Relaxed point defects in NiSnO3 (R-3)

Each is one defect in a periodic cell, named by the atoms that it adds and removes. Nearby atoms may have rearranged, and its site needn't be the most stable one. Unless it was free, the lattice is the bulk crystal's, which may come from another functional.

One Sn vacancy (Ni16O48Sn15, net moment 2 μB), relaxed in r2SCAN+U:
79
Lattice="5.257 -9.1053 0 -15.7709 9.1053 0 5.257 -3.0351 -9.3251" pbc="T T T"
Sn 2.644 -4.561 -9.024
Sn -5.258 0.003 -9.023
Sn -0.004 -0.011 -9.049
Sn -7.877 4.541 -9.035
O 6.039 -7.463 -8.198
O 3.681 -6.101 -8.208
O 0.803 -4.72 -8.188
O -1.825 -2.884 -8.206
O 1.05 -1.514 -8.195
O -1.838 -0.164 -8.189
O -7.106 -0.135 -8.199
O -4.477 1.672 -8.183
O -6.814 3.039 -8.188
O -9.702 4.373 -8.193
O 3.458 -2.91 -8.141
O -4.236 -1.53 -8.149
Ni 0 -3.056 -7.271
Ni -7.87 1.528 -7.262
Ni -2.644 1.526 -7.264
Ni -5.273 -3.024 -7.059
Ni 5.264 -6.115 -6.768
Ni -2.599 -1.493 -6.758
Ni 7.847 -10.598 -6.725
Ni 0 -6.066 -6.7
O 4.564 -4.475 -5.969
O -3.676 -2.94 -5.986
O -6.175 -1.677 -5.893
O 7.07 -8.918 -5.819
O 4.192 -7.608 -5.827
O 1.886 -6.148 -5.795
O -0.878 -4.395 -5.798
O 1.587 -3.07 -5.812
O -0.775 -1.664 -5.83
O -3.459 0.153 -5.805
O -6.278 1.471 -5.783
O -8.664 2.92 -5.808
Sn 2.835 -4.459 -4.979
Sn -2.809 -4.422 -4.974
Sn -5.298 -0.2 -4.962
Sn -0.007 0.002 -4.932
Sn 0.002 -3.086 -4.397
Sn -2.674 1.542 -4.395
Sn -7.857 1.553 -4.387
O 3.437 -5.907 -3.52
O 1.067 -4.571 -3.488
O -1.861 -3.169 -3.528
O 0.754 -1.397 -3.519
O -6.842 0.01 -3.492
O -1.592 0.047 -3.51
O -9.691 1.359 -3.506
O -4.492 1.362 -3.474
O -7.097 3.223 -3.475
O -12.484 5.843 -3.357
O -4.467 -1.19 -3.332
O -9.321 4.477 -3.339
Ni 0.002 -6.066 -2.615
Ni -2.637 -1.508 -2.607
Ni -10.504 3.042 -2.606
Ni -13.139 7.579 -2.619
Ni 2.596 -4.547 -2.121
Ni -5.229 0.038 -2.103
Ni -0.002 -0.002 -2.064
Ni -7.87 4.516 -2.116
O 1.597 -6.05 -1.177
O -0.824 -4.706 -1.18
O -3.391 -2.911 -1.16
O 1.833 -2.909 -1.154
O -6.291 -1.492 -1.157
O -1.054 -1.53 -1.162
O -8.67 -0.165 -1.159
O -6.037 1.641 -1.171
O -11.32 4.396 -1.159
O 4.471 -7.429 -1.15
O -3.405 -0.13 -1.117
O -8.915 3.019 -1.126
Sn 2.651 -7.578 -0.278
Sn -5.248 -3.036 -0.341
Sn 0 -3.034 -0.303
Sn -7.894 1.488 -0.295
